Relaxed structures: amorphous SiO2/HfO2 with an oxide layer of 50% Pr and 50% Sr

Each slab has the added oxide between SiO2 below and HfO2 above. Learned potentials melted, quenched and relaxed it. DFT then relaxed only its middle, for up to 12 steps.

A slab (Hf24O106Pr4Si24Sr4), relaxed in r2SCAN:
162
Lattice="10.5 0 0 0 10.5 0 0 0 29" pbc="T T F"
O 8.869 8.301 5.178
O 10.175 5.834 5.299
O 0.759 0.532 5.436
O 6.502 7.397 5.426
O 6.655 10.052 5.428
O 0.396 3.266 5.481
O 6.299 2.237 5.565
O 8.28 4 5.58
O 0.887 8.255 5.74
Si 7.415 8.677 5.823
Si 10.03 7.358 5.866
Si 9.808 4.388 5.974
O 5.803 4.938 5.978
Si 6.811 3.659 6.171
Si 0.844 1.93 6.286
Si 6.358 0.833 6.41
Si 0.954 9.727 6.421
Si 6.037 6.415 6.621
O 2.39 1.992 6.849
O 4.859 0.7 7.126
O 2.43 9.941 7.09
O 7.738 0.859 7.308
O 4.779 7.23 7.263
O 9.678 7.114 7.429
O 10.159 9.803 7.444
O 10.222 1.77 7.486
O 7.6 8.695 7.465
Si 3.263 0.778 7.56
O 9.866 4.404 7.589
O 6.827 3.411 7.768
O 7.197 6.24 7.779
Si 9.21 0.554 7.955
Si 8.287 7.394 8.198
O 2.878 5.903 8.33
O 4.265 3.652 8.587
Si 3.914 7.117 8.606
O 3.554 8.696 8.936
Si 0.067 4.558 9.022
Si 5.88 3.32 9.093
O 1.514 3.802 9.065
O 3.204 0.898 9.159
Si 3.005 4.491 9.225
O 8.671 0.354 9.472
O 6.116 1.689 9.542
O 0.265 6.061 9.691
O 6.316 9.574 9.717
O 8.52 7.192 9.78
Si 7.102 0.491 10.039
O 4.975 7.192 9.951
Si 4.865 8.854 9.99
O 9.305 4.274 10.075
O 6.167 4.135 10.391
Si 9.299 5.876 10.555
Si 3.117 0.501 10.733
O 3.153 4.901 10.805
Sr 0.18 8.506 10.878
O 4.269 9.838 11.14
O 1.778 10.274 11.211
O 7.338 0.801 11.629
O 3.268 1.805 11.638
O 1.888 7.075 11.876
O 9.897 10.485 11.911
Sr 5.473 2.649 12.103
Si 2.576 5.676 12.13
O 9.281 6.248 12.06
Si 8.603 0.464 12.691
Pr 1.008 1.576 12.789
O 1.879 4.433 13.108
O 3.671 5.938 13.385
Pr 2.744 8.988 13.386
O 9.101 1.73 13.58
O 8.013 9.768 13.599
O 6.661 2.956 14.143
O 4.687 9.197 14.231
O 1.807 0.344 14.324
Si 2.999 4.726 14.335
Sr 8.328 5.804 14.253
O 4.118 3.544 14.443
O 9.901 7.957 14.615
O 5.979 5.397 14.916
Si 8.562 8.89 14.882
Si 5.659 3.842 15.05
O 7.385 7.856 15.195
O 2.389 7.835 15.415
Pr 5.08 7.492 15.543
Pr 7.986 1.783 15.737
O 2.41 5.109 15.766
O 8.952 10.055 15.943
O 9.907 5.397 16.035
Hf 0.655 7.08 15.98
O 5.9 3.353 16.559
Sr 2.562 10.045 16.954
O 8.536 3.143 17.444
O 0.387 8.512 17.366
O 4.71 8.597 17.589
O 0.485 0.753 17.724
O 4.424 6.022 17.671
O 4.674 0.743 17.757
O 7.715 0.7 17.866
Hf 2.611 4.922 17.924
O 0.946 6.16 17.856
O 7.73 8.619 17.896
Hf 9.691 4.716 18.019
O 7.74 5.697 17.969
Hf 9.47 9.884 18.022
O 1.113 3.575 18.116
Hf 5.96 4.683 18.17
Hf 6.12 9.861 18.334
O 3.955 3.605 18.492
Hf 0.718 1.949 19.289
Hf 4.46 1.891 19.333
Hf 7.993 2.128 19.347
Hf 4.299 7.423 19.313
O 2.562 8.498 19.27
O 6.277 3.186 19.412
Hf 7.825 7.251 19.373
Hf 0.839 7.504 19.393
O 9.6 8.536 19.597
O 2.579 1.164 19.727
O 9.61 3.286 19.661
O 9.62 6 19.732
O 9.53 0.69 19.796
O 2.647 5.923 19.754
O 5.996 5.966 19.818
O 6.029 8.479 19.793
O 6.13 0.695 19.894
O 0.834 1.893 21.471
O 4.337 1.889 21.47
O 7.842 1.892 21.474
O 0.837 7.144 21.483
O 4.339 7.139 21.479
O 7.845 7.141 21.478
O 0.841 4.617 21.678
O 4.337 4.613 21.668
O 7.842 4.615 21.673
O 0.841 9.864 21.67
O 4.342 9.862 21.664
O 7.845 9.864 21.668
Hf 2.592 0.479 21.95
Hf 6.093 0.48 21.953
Hf 9.593 0.483 21.956
Hf 2.59 5.731 21.966
Hf 6.09 5.73 21.959
Hf 9.591 5.733 21.967
Hf 0.839 3.141 23.06
Hf 4.338 3.141 23.055
Hf 7.84 3.144 23.06
Hf 0.842 8.398 23.065
Hf 4.343 8.395 23.06
Hf 7.844 8.396 23.061
O 2.587 1.848 23.421
O 6.089 1.848 23.426
O 9.589 1.851 23.431
O 2.592 7.102 23.436
O 6.095 7.1 23.431
O 9.591 7.103 23.44
O 2.591 4.29 23.493
O 6.086 4.29 23.483
O 9.589 4.292 23.492
O 2.595 9.545 23.484
O 6.093 9.542 23.482
O 9.593 9.547 23.488

A slab (Hf24O106Pr4Si24Sr4), relaxed in r2SCAN:
162
Lattice="10.5 0 0 0 10.5 0 0 0 29" pbc="T T F"
O 4.819 0.511 5.18
O 2.461 5.691 5.344
O 5.513 8.206 5.332
O 1.726 8.403 5.447
O 7.354 10.024 5.448
O 10.147 10.12 5.42
O 2.208 0.648 5.508
O 3.628 3.132 5.534
O 5.112 5.533 5.521
O 7.657 6.452 5.485
O 10.402 6.494 5.714
Si 5.764 9.775 5.776
Si 3.611 1.467 5.857
Si 3.704 4.766 5.947
Si 6.106 6.777 5.924
Si 1.202 9.896 5.927
Si 1.471 6.856 5.982
Si 8.765 9.824 6.265
Si 8.962 6.721 6.456
O 8.879 8.307 6.861
O 5.441 9.821 7.383
O 8.666 0.412 7.455
O 3.866 1.414 7.457
O 6.324 6.992 7.529
O 1.096 9.805 7.531
O 8.414 3.063 7.602
O 3.632 4.993 7.567
O 1.766 6.825 7.591
O 8.94 5.704 7.736
Si 5.03 0.634 8.274
O 6.371 1.542 8.324
Si 7.987 1.631 8.251
Si 3.048 6.274 8.412
Si 8.961 4.293 8.532
O 4.09 7.516 8.61
O 0.04 3.918 8.893
Si 5.597 7.013 8.946
O 0.507 1.237 9.114
Si 0.741 10.129 9.06
O 5.519 5.441 9.303
O 10.073 9.087 9.581
O 4.447 0.868 9.806
O 8.382 1.69 9.837
Si 0.793 2.703 9.781
O 7.865 4.336 9.753
O 2.656 5.608 9.798
O 2.445 2.756 10.018
O 1.999 9.78 10.029
O 6.299 7.764 10.189
Si 6.351 4.54 10.323
Si 3.932 2.235 10.573
O 5.23 3.338 10.649
O 0.458 6.67 10.621
Si 10.074 8.018 10.822
Si 1.968 6.214 11.12
O 10.414 2.747 11.167
O 8.633 7.485 11.258
Si 8.972 1.869 11.358
O 2.77 7.621 11.411
Si 2.074 9.057 11.473
O 6.619 5.54 11.614
Si 7.045 7.182 11.552
O 9.243 0.451 11.969
O 0.501 8.796 12
O 3.719 1.95 12.172
O 2.086 5.151 12.268
O 8.102 2.816 12.403
O 2.867 9.974 12.499
O 6.698 7.787 12.956
Sr 4.584 4.457 13.142
Si 2.815 0.986 13.195
O 1.329 1.529 13.345
Sr 0.613 3.886 13.499
O 4.034 6.6 13.884
Pr 10.131 10.266 13.947
Si 7.886 2.916 14.088
Pr 4.995 8.64 14.332
O 6.413 3.433 14.513
O 3.544 0.652 14.572
O 8.271 1.396 14.625
O 8.988 3.961 14.689
O 3.425 4.274 15.252
O 0.815 5.983 15.293
O 8.59 9.142 15.27
Hf 2.786 6.197 15.375
Sr 8.006 6.427 15.398
O 2.838 8.402 15.475
O 0.847 0.122 15.947
O 5.77 10.436 15.909
O 5.83 7.303 16.017
Hf 7.693 0.149 16.169
Hf 2.742 10.24 16.266
Pr 5.052 3.448 16.758
Sr 10.274 3.585 16.973
O 9.03 1.207 17.39
O 3.773 1.348 17.373
O 2.653 5.982 17.447
Pr 0.52 7.194 17.518
O 9.098 5.918 17.649
O 6.601 1.818 17.678
O 6.329 5.423 17.822
O 4.302 9.023 17.751
O 6.945 9.23 17.832
O 1.242 1.958 17.947
O 1.763 9.291 17.876
Hf 5.725 7.437 17.984
Hf 0.206 0.233 18.227
Hf 5.361 0.245 18.165
O 9.656 8.888 18.218
O 3.957 3.706 18.818
O 9.094 3.628 18.961
Hf 7.837 5.242 19.186
Hf 7.996 2.013 19.28
Hf 2.716 2.05 19.271
Hf 2.978 5.403 19.37
O 4.251 7.114 19.423
Hf 2.998 8.917 19.423
Hf 8.168 9.224 19.456
O 7.152 7.288 19.635
O 4.011 0.258 19.663
O 1.595 7.202 19.733
O 6.723 0.248 19.827
O 9.294 0.424 19.752
O 1.653 3.852 19.836
O 1.498 0.234 19.869
O 6.761 3.645 19.874
O 2.718 1.992 21.463
O 7.971 1.993 21.481
O 2.714 5.491 21.463
O 7.966 5.496 21.481
O 2.72 9.005 21.464
O 7.975 9.002 21.482
O 0.189 1.992 21.668
O 5.445 1.995 21.674
O 0.186 5.492 21.664
O 5.441 5.496 21.667
O 0.192 8.994 21.669
O 5.446 8.997 21.673
Hf 1.306 0.244 21.95
Hf 1.302 3.743 21.947
Hf 1.301 7.243 21.946
Hf 6.56 0.246 21.967
Hf 6.556 3.745 21.963
Hf 6.555 7.246 21.964
Hf 3.966 1.994 23.054
Hf 9.223 1.99 23.064
Hf 3.964 5.494 23.052
Hf 9.22 5.491 23.063
Hf 3.968 8.998 23.052
Hf 9.225 8.993 23.064
O 2.675 0.249 23.425
O 7.929 0.245 23.443
O 2.671 3.746 23.42
O 7.925 3.744 23.437
O 2.672 7.247 23.415
O 7.926 7.245 23.438
O 5.115 0.244 23.486
O 10.372 0.242 23.484
O 5.111 3.747 23.481
O 10.368 3.741 23.482
O 5.111 7.245 23.483
O 10.368 7.239 23.479

A slab (Hf24O106Pr4Si24Sr4), relaxed in r2SCAN:
162
Lattice="10.5 0 0 0 10.5 0 0 0 29" pbc="T T F"
O 3.032 5.545 5.105
O 1.016 7.548 5.14
O 3.666 2.724 5.182
O 10.329 9.98 5.331
O 8.821 7.913 5.407
O 6.169 8.656 5.53
O 4.324 0.111 5.567
O 1.853 0.997 5.713
O 9.912 2.078 5.827
O 6.963 6.157 5.77
Si 2.386 6.914 5.787
O 3.54 8.05 5.768
Si 10.304 8.427 5.809
Si 3.625 4.202 5.872
Si 3.38 1.358 6.034
Si 0.332 0.782 6.149
Si 7.364 7.682 6.074
Si 4.714 9.126 6.111
O 5.187 4.408 6.239
O 7.902 3.769 6.259
O 10.488 4.592 6.551
Si 6.7 4.818 6.616
Si 9.413 3.357 6.694
O 2.556 3.998 7.095
O 1.871 6.428 7.271
O 10.494 8.426 7.439
Si 1.29 4.928 7.507
O 3.558 1.579 7.641
O 7.48 7.823 7.673
O 4.841 9.188 7.713
O 0.295 0.471 7.752
O 6.757 5.049 8.228
O 9.469 2.91 8.255
Si 10.331 9.633 8.528
O 4.723 3.605 8.855
Si 4.284 2.047 8.978
O 0.766 4.7 9.031
O 8.815 9.609 9.095
O 5.41 0.9 9.21
Si 7.733 8.338 9.207
Si 5.037 9.78 9.225
Si 5.621 4.849 9.344
Si 10.137 3.603 9.572
O 4.852 6.169 9.697
O 6.466 9.209 9.832
O 0.799 9.504 9.813
O 3.848 9.301 10.116
O 3.229 1.858 10.178
Sr 2.806 7.18 10.152
O 8.07 7.343 10.38
O 0.403 2.544 10.512
O 9.054 4.305 10.595
O 6.44 4.391 10.666
O 7.776 1.997 10.75
Si 7.701 3.522 11.182
O 0.635 7.391 11.304
Si 0.68 8.971 11.357
Pr 7.845 0.105 11.824
Si 3.402 1.786 11.768
Sr 6.188 6.714 11.816
Si 0.787 2.739 12.089
O 2.102 9.357 12.141
O 3.989 3.25 12.163
O 1.551 4.223 12.257
O 10.021 9.711 12.257
O 4.267 0.554 12.355
O 1.922 1.631 12.416
O 3.615 5.944 12.414
O 4.715 8.426 12.749
O 7.462 3.754 12.766
Si 3.104 4.479 12.753
Sr 10.008 5.92 12.788
Si 3.626 9.602 12.802
O 10.071 2.676 13.08
O 7.528 1.311 13.762
O 7.733 6.438 13.853
Si 7.052 2.821 14.062
O 5.452 2.888 14.406
O 3.221 4.376 14.4
O 1.22 7.271 14.351
O 3.151 9.539 14.382
Pr 0.79 9.6 14.43
Pr 3.578 7.18 14.606
O 0.074 5.047 15.045
O 1.354 1.187 15.29
O 7.745 3.649 15.291
Si 4.498 3.829 15.302
Pr 10.033 2.936 15.398
Hf 7.362 5.856 15.609
O 5.271 5.229 15.731
Hf 0.472 6.591 16.227
O 10.003 8.444 16.155
O 6.93 7.58 16.462
O 3.846 3.062 16.563
O 2.338 7.403 16.584
Hf 2.456 1.516 16.871
O 8.928 5.708 17.004
O 0.95 2.836 17.219
O 3.861 0.112 17.636
O 4.588 7.908 17.584
O 1.198 10.317 17.707
O 1.193 5.38 17.922
O 8.48 0.38 17.962
Hf 9.589 9.148 18.025
Hf 2.81 8.682 18.079
Sr 4.155 5.372 18.275
Hf 6.394 7.951 18.332
O 0.694 7.947 18.549
O 8.086 3.523 18.697
O 8.438 7.725 18.796
Hf 8.37 5.47 18.886
O 6.407 6.026 18.942
Hf 1.029 3.569 19.039
O 2.472 1.99 19.072
Hf 8.14 1.674 19.408
Hf 4.68 0.559 19.455
O 6.136 1.84 19.512
O 3.032 7.25 19.495
Hf 1.063 0.542 19.601
O 10.223 2.113 19.687
Hf 1.3 6.444 19.671
O 5.98 9.565 19.688
O 10.076 4.929 19.937
O 2.52 4.606 19.978
O 2.817 9.926 19.977
O 9.954 9.879 19.986
O 1.081 0.613 21.623
O 4.588 0.615 21.618
O 8.091 0.609 21.627
O 1.078 5.861 21.623
O 4.587 5.86 21.619
O 8.083 5.859 21.623
O 1.082 3.336 21.812
O 4.585 3.339 21.812
O 8.082 3.332 21.812
O 1.086 8.588 21.814
O 4.59 8.59 21.803
O 8.092 8.585 21.814
Hf 2.832 4.456 22.105
Hf 6.336 4.457 22.106
Hf 9.831 4.455 22.105
Hf 2.839 9.708 22.101
Hf 6.342 9.708 22.101
Hf 9.839 9.708 22.112
Hf 1.084 1.872 23.204
Hf 4.586 1.873 23.201
Hf 8.084 1.871 23.207
Hf 1.083 7.122 23.203
Hf 4.586 7.125 23.196
Hf 8.085 7.12 23.205
O 2.84 0.584 23.569
O 6.336 0.584 23.57
O 9.839 0.583 23.584
O 2.833 3.025 23.632
O 6.334 3.025 23.636
O 9.832 3.023 23.632
O 2.834 5.836 23.569
O 6.336 5.834 23.575
O 9.833 5.831 23.575
O 2.839 8.275 23.626
O 6.334 8.276 23.627
O 9.836 8.273 23.64

A slab (Hf24O106Pr4Si24Sr4), relaxed in r2SCAN:
162
Lattice="10.5 0 0 0 10.5 0 0 0 29" pbc="T T F"
O 9.397 2.346 5.044
O 0.727 4.237 5.077
O 8.346 4.826 5.051
Si 9.644 3.925 5.445
O 1.41 1.772 5.513
O 10.32 10.194 5.534
O 3.377 3.662 5.721
O 6.551 6.678 5.657
Si 10.37 1.303 5.83
Si 1.814 3.294 5.924
O 2.364 9.515 6.038
Si 7.235 5.285 6.167
O 6.019 4.172 6.312
O 4.699 8.564 6.263
Si 0.819 9.331 6.489
O 4.219 6.012 6.582
Si 5.361 7.169 6.649
Si 4.443 4.417 6.705
O 0.429 7.787 6.818
O 9.6 4.135 7.032
Si 3.451 9.07 7.167
O 9.992 1.498 7.411
O 1.483 3.366 7.522
O 7.773 5.666 7.677
O 2.749 7.837 8.004
O 0.869 9.965 7.989
O 8.365 8.286 8.126
O 4.112 3.984 8.229
Si 0.24 4.218 8.151
Si 1.226 7.245 8.166
O 5.928 7.349 8.177
O 4.053 10.207 8.169
O 0.948 5.666 8.262
Si 7.519 7.036 8.508
Sr 7.183 10.218 8.485
Si 10.428 0.563 8.664
O 9.127 0.252 9.474
Si 4.534 3.304 9.622
O 10.14 3.806 9.6
O 0.68 7.8 9.58
Si 4.21 0.144 9.737
O 1.036 1.306 9.665
O 4.032 1.777 9.729
O 6.144 3.14 9.961
O 7.506 6.629 10.087
O 5.538 9.978 10.287
O 2.954 10.105 10.598
O 3.922 4.317 10.745
Si 1.62 0.481 10.914
Si 9.7 3.956 11.148
Si 0.384 8.281 11.074
O 0.546 9.87 11.348
Si 8.394 6.742 11.428
Si 6.71 2.877 11.463
O 8.299 3.168 11.498
O 9.411 5.483 11.542
O 9.336 8.04 11.459
O 1.432 7.46 12.034
O 6.414 1.419 12.098
O 1.969 1.448 12.153
O 0.347 3.454 12.171
Sr 5.267 8.358 12.187
Si 4.21 4.5 12.337
O 5.799 3.875 12.454
O 7.354 6.809 12.638
Si 1.621 2.808 12.957
O 2.948 3.752 13.042
O 4.499 5.891 13.079
Si 1.818 8.031 13.515
O 3.342 8.554 13.635
Si 6.038 1.187 13.686
O 0.705 9.12 13.925
O 6.557 10.139 13.996
O 4.529 1.375 14.101
Sr 9.861 0.574 14.316
Pr 6.577 5.45 14.274
O 6.995 2.29 14.438
O 1.2 2.361 14.45
O 1.721 6.923 14.773
O 6.088 7.718 14.986
O 8.586 8.886 15.093
Si 6.996 9.068 15.199
Pr 2.938 1.256 15.723
Pr 3.765 7.661 15.806
O 8.183 4.558 16.046
Pr 0.09 8.151 15.965
O 5.482 4.134 16.105
Hf 7.18 2.785 16.341
O 4.243 9.815 16.285
O 1.058 10.315 16.314
O 8.499 1.307 16.421
O 6.796 9.645 16.713
O 3.306 3.16 17.513
Sr 1.26 4.702 17.488
O 2.005 8.158 17.623
O 3.38 6 17.718
O 9.949 6.447 17.673
O 6.243 1.43 17.755
Hf 4.811 4.617 17.93
Hf 8.274 5.322 17.925
O 6.424 6.341 17.851
Hf 8.338 0.044 18
Hf 5.116 10.167 18.006
O 3.08 0.575 18.138
O 10.227 1.004 18.196
O 9.718 9.036 18.258
Hf 1.258 10.095 18.342
O 6.874 3.816 18.371
O 9.471 3.871 18.58
O 4.532 8.484 18.915
O 6.947 9.361 19.111
Hf 2.897 7.308 19.346
Hf 3.054 2.213 19.403
O 1.449 3.381 19.442
Hf 10.227 7.448 19.499
Hf 6.313 7.488 19.497
Hf 6.35 2.295 19.601
Hf 10.245 2.364 19.577
O 4.686 3.469 19.667
O 8.214 1.268 19.814
O 8.278 6.491 19.846
O 4.877 0.877 19.943
O 1.237 6.123 19.869
O 1.318 8.692 19.902
O 1.37 0.925 20.046
O 4.735 6.213 20.01
O 3.027 2.126 21.619
O 6.527 2.127 21.62
O 10.021 2.13 21.622
O 3.026 7.377 21.631
O 6.528 7.379 21.633
O 10.02 7.381 21.634
O 3.029 4.852 21.823
O 6.531 4.853 21.825
O 10.029 4.854 21.827
O 3.028 10.099 21.817
O 6.529 10.099 21.82
O 10.028 10.101 21.82
Hf 1.278 0.715 22.103
Hf 4.78 0.714 22.103
Hf 8.278 0.717 22.105
Hf 1.279 5.967 22.117
Hf 4.781 5.966 22.116
Hf 8.278 5.97 22.12
Hf 3.029 3.377 23.206
Hf 6.53 3.377 23.208
Hf 10.029 3.378 23.209
Hf 3.029 8.633 23.212
Hf 6.529 8.632 23.214
Hf 10.028 8.634 23.215
O 1.278 2.084 23.573
O 4.779 2.083 23.575
O 8.277 2.084 23.58
O 1.282 4.525 23.64
O 4.779 4.524 23.638
O 8.28 4.526 23.641
O 1.276 7.338 23.587
O 4.778 7.337 23.588
O 8.276 7.338 23.595
O 1.28 9.78 23.634
O 4.777 9.779 23.634
O 8.279 9.781 23.637

A slab (Hf24O106Pr4Si24Sr4), relaxed in r2SCAN:
162
Lattice="10.5 0 0 0 10.5 0 0 0 29" pbc="T T F"
O 9.19 0.723 5.038
O 6.332 1.3 5.018
O 3.861 0.31 5.181
O 1.359 10.039 5.264
O 3.289 8.157 5.445
O 3.444 5.372 5.597
Si 7.74 1.018 5.792
Si 2.856 9.693 5.827
Si 10.483 0.13 5.91
Si 4.929 1.329 5.871
O 4.402 2.863 5.952
Si 3.821 6.833 6.224
O 5.456 6.79 6.241
Si 3.469 4.04 6.547
O 7.414 4.981 6.511
O 1.947 3.514 6.597
O 8.003 7.577 6.607
O 7.447 10.14 6.574
O 9.841 3.925 6.745
O 0.426 1.409 6.78
O 7.867 2.301 6.779
O 9.927 9.384 6.783
Si 6.879 6.454 6.936
Si 0.567 2.962 7.171
Si 8.284 3.799 7.206
Si 8.409 9.022 7.212
O 5.157 0.792 7.405
O 3.045 9.826 7.457
O 3.082 6.84 7.702
O 3.98 4.497 8.052
O 5.314 8.679 8.225
Si 4.472 10.071 8.231
O 6.716 6.516 8.555
O 0.556 2.949 8.789
O 8.104 3.951 8.798
O 8.279 9.181 8.804
Si 3.471 5.813 8.86
Si 5.737 7.547 9.3
O 2.207 5.537 9.728
O 4.29 10.481 9.771
O 4.521 6.607 9.853
Si 0.433 2.648 10.379
Si 8.105 3.825 10.402
Si 7.856 9.052 10.361
O 10.377 5.887 10.57
O 6.38 8.305 10.558
O 0.512 1.073 10.746
O 7.706 0.088 10.816
O 9.503 3.208 10.915
O 7.897 5.32 11.016
Si 1.324 5.367 11.047
O 8.84 7.937 10.96
O 7.106 2.735 11.064
O 1.388 3.719 11.231
Si 4.166 0.46 11.324
Si 9.082 6.401 11.409
O 3.064 1.543 11.597
Si 7.089 1.26 11.767
O 5.545 1.001 11.953
Si 0.434 0.557 12.335
O 1.902 6.091 12.344
O 3.931 9.631 12.282
Sr 4.258 7.082 12.504
O 9.637 10.09 12.529
O 4.672 4.612 12.719
O 1.491 9.905 12.831
O 9.359 6.319 12.969
O 7.836 1.185 13.243
O 0.47 1.89 13.194
Pr 2.806 3.07 13.293
O 7.443 8.962 13.588
Si 2.937 9.905 13.596
Si 8.482 10.137 13.679
Sr 9.225 3.401 14.026
Si 5.345 4.704 14.188
Pr 0.756 7.304 14.166
O 2.969 8.491 14.372
O 3.161 0.743 14.476
O 6.944 4.399 14.536
O 5.238 6.31 14.62
Sr 7.692 6.869 14.769
O 4.539 3.634 15.126
O 9.279 10.08 15.131
O 1.435 3.251 15.302
O 2.03 5.883 15.304
O 9.856 5.858 15.458
Sr 3.657 7.168 16.295
Hf 0.733 4.802 16.357
O 9.25 3.356 16.502
Pr 2.693 1.804 16.559
Pr 6.381 3.838 16.907
O 0.646 8.283 16.976
Hf 9.491 9.421 17.035
O 7.924 8.171 17.078
O 4.398 2.935 17.673
O 8.534 0.543 17.796
O 0.706 0.838 17.774
O 5.222 5.794 17.758
O 1.404 5.911 18.02
Hf 9.717 2.421 18.116
O 1.054 3.415 18.053
O 4.2 0.495 18.322
O 7.721 5.555 18.266
Hf 6.623 7.382 18.433
O 4.644 8.042 18.495
O 7.718 2.645 18.835
Hf 0.981 7.685 18.978
O 10.108 9.211 19.182
O 6.658 9.267 19.444
Hf 4.354 2.378 19.517
Hf 7.766 0.479 19.626
Hf 4.392 5.558 19.632
O 2.344 9.168 19.558
Hf 4.469 9.666 19.628
Hf 0.997 0.194 19.665
O 9.738 3.875 19.744
Hf 1.095 4.76 19.692
O 5.736 3.94 19.828
O 3.061 4.007 19.818
Hf 7.772 4.457 19.853
O 10.244 6.513 20.055
O 5.973 1.205 20.227
O 9.7 1.197 20.173
O 2.654 1.346 20.222
O 2.611 6.527 20.177
O 6.218 6.492 20.242
O 0.952 0.012 21.823
O 4.449 0.013 21.825
O 7.951 0.012 21.825
O 0.953 5.263 21.828
O 4.45 5.262 21.829
O 7.948 5.264 21.828
O 0.95 2.534 22.016
O 4.45 2.534 22.021
O 7.951 2.534 22.019
O 0.95 7.784 22.019
O 4.453 7.787 22.018
O 7.949 7.784 22.022
Hf 2.7 1.416 22.309
Hf 6.2 1.417 22.309
Hf 9.7 1.416 22.309
Hf 2.701 6.667 22.312
Hf 6.199 6.665 22.315
Hf 9.7 6.666 22.313
Hf 0.951 4 23.407
Hf 4.45 4 23.41
Hf 7.95 4 23.408
Hf 7.951 9.25 23.407
Hf 0.951 9.251 23.405
Hf 4.452 9.251 23.406
O 2.699 0.04 23.782
O 6.201 0.034 23.776
O 9.7 0.036 23.778
O 2.698 2.849 23.836
O 6.201 2.845 23.838
O 9.701 2.847 23.836
O 2.7 5.291 23.784
O 6.197 5.285 23.784
O 9.7 5.287 23.782
O 2.702 8.1 23.835
O 6.199 8.094 23.843
O 9.701 8.097 23.839

A slab (Hf24O106Pr4Si24Sr4), relaxed in r2SCAN:
162
Lattice="10.5 0 0 0 10.5 0 0 0 29" pbc="T T F"
O 3.067 4.83 5.175
O 4.667 7.1 5.244
O 5.625 4.54 5.295
O 2.52 8.545 5.371
O 5.421 1.825 5.556
O 1.335 2.779 5.585
O 0.708 10.421 5.628
Si 4.436 5.567 5.689
O 0.04 7.7 5.705
O 4.965 9.688 5.688
O 9.241 5.176 5.816
Si 4.02 8.399 5.98
O 3.071 0.876 6.077
O 7.597 3.036 6.054
Si 1.106 8.886 6.088
Si 1.522 1.25 6.191
Si 5.995 3.208 6.16
Si 2.011 4.146 6.217
Si 4.64 0.647 6.322
Si 10.241 6.297 6.483
O 1.077 5.396 6.671
Si 8.636 4.002 6.785
O 4.352 5.691 7.31
O 9.753 3.099 7.526
O 2.792 3.655 7.571
O 3.855 8.33 7.609
O 1.115 1.322 7.736
O 5.402 3.393 7.684
O 1.316 8.785 7.714
O 5.012 0.699 7.906
O 7.817 4.798 7.941
O 9.558 6.74 7.902
Si 4.153 4.334 8.169
Si 10.461 2.067 8.544
Si 2.661 8.774 8.632
Si 8.626 5.834 8.871
O 9.186 1.154 9.108
Sr 8.776 8.978 9.348
O 3.237 10.122 9.296
Si 4.757 0.525 9.513
O 6.417 1.543 9.623
O 7.647 6.837 9.63
O 0.692 2.731 9.802
O 4.199 4.493 9.763
O 2.339 7.702 9.813
O 9.534 4.983 9.934
Si 7.886 1.515 10.176
O 3.956 1.8 10.22
O 5.48 9.873 10.51
O 10.396 8.349 10.835
Si 4.037 3.265 10.869
O 8.325 2.864 10.953
O 7.966 0.153 11.107
Si 1.429 8 11.132
Si 9.09 4.245 11.336
Si 1.092 2.781 11.352
O 2.526 3.512 11.522
Sr 6.072 6.095 11.489
Si 6.559 9.969 11.762
O 1.035 1.3 11.992
O 5.113 3.474 12.001
O 2.089 9.268 11.958
O 10.489 3.733 12.117
O 1.413 6.698 12.101
O 8.272 5.26 12.239
O 7.106 8.531 12.3
Si 1.575 0.022 12.833
Sr 9.44 7.326 12.869
O 6.023 0.411 12.961
O 4.215 5.926 13.197
Hf 2.102 5.568 13.622
O 0.307 9.942 13.724
O 2.748 0.482 13.832
Pr 4.588 2.14 13.86
O 2.296 3.702 14.292
O 5.03 8.194 14.486
O 0.312 5.68 14.56
Si 4.468 6.691 14.601
Sr 6.944 9.594 14.84
O 2.833 6.87 15.024
O 6.009 3.34 15.082
Pr 0.221 3.448 15.213
O 9.354 8.495 15.309
Si 10.245 9.87 15.271
Pr 3.27 9.332 15.441
O 9.185 0.594 15.576
O 8.537 4.263 15.603
O 5.284 5.926 15.73
O 5.115 0.43 15.785
Si 7.119 3.693 16.117
O 1.055 10.136 16.236
Pr 9.07 6.446 16.703
O 7.267 2.371 17.138
O 0.164 2.181 17.335
O 6.921 7.475 17.341
O 6.858 4.738 17.41
O 0.393 4.797 17.379
O 3.586 7.419 17.494
O 0.489 7.482 17.453
Hf 8.842 1.054 17.573
O 3.408 2.006 17.572
Hf 5.181 0.823 17.736
O 3.58 4.829 17.671
Hf 5.288 6.143 17.733
O 3.472 10.058 17.655
O 7.217 10.303 17.817
Hf 1.963 6.124 17.929
Hf 1.71 0.847 18.007
O 10.115 10.349 18.528
Hf 0.059 3.576 19.038
Hf 6.976 8.624 18.984
O 5.435 2.365 19.088
Hf 3.587 3.424 19.079
Hf 7.144 3.577 19.121
O 8.818 2.287 19.221
O 8.84 7.953 19.228
Hf 0.217 8.547 19.15
Hf 3.619 8.664 19.156
O 1.729 2.328 19.398
O 5.322 7.511 19.36
O 8.864 4.823 19.501
O 5.412 4.86 19.545
O 1.968 7.446 19.51
O 5.285 10.077 19.486
O 1.806 4.844 19.559
O 1.89 10.029 19.571
O 0.113 3.721 21.215
O 3.611 3.72 21.216
O 7.11 3.72 21.214
O 0.112 8.972 21.213
O 3.611 8.97 21.214
O 7.112 8.971 21.211
O 0.113 0.998 21.407
O 3.613 0.998 21.408
O 7.112 0.997 21.407
O 0.113 6.248 21.408
O 3.612 6.246 21.411
O 7.113 6.247 21.407
Hf 1.861 5.134 21.7
Hf 5.362 5.133 21.699
Hf 8.863 5.134 21.698
Hf 1.862 10.385 21.698
Hf 5.362 10.384 21.697
Hf 8.863 10.385 21.696
Hf 0.113 2.47 22.797
Hf 3.613 2.469 22.799
Hf 7.112 2.469 22.798
Hf 0.113 7.721 22.798
Hf 3.613 7.72 22.798
Hf 7.113 7.72 22.795
O 1.863 1.322 23.222
O 5.362 1.324 23.222
O 8.862 1.322 23.221
O 1.859 3.764 23.174
O 5.362 3.765 23.173
O 8.862 3.763 23.171
O 1.862 6.573 23.223
O 5.364 6.575 23.221
O 8.863 6.573 23.223
O 1.86 9.015 23.171
O 5.363 9.015 23.171
O 8.861 9.014 23.168
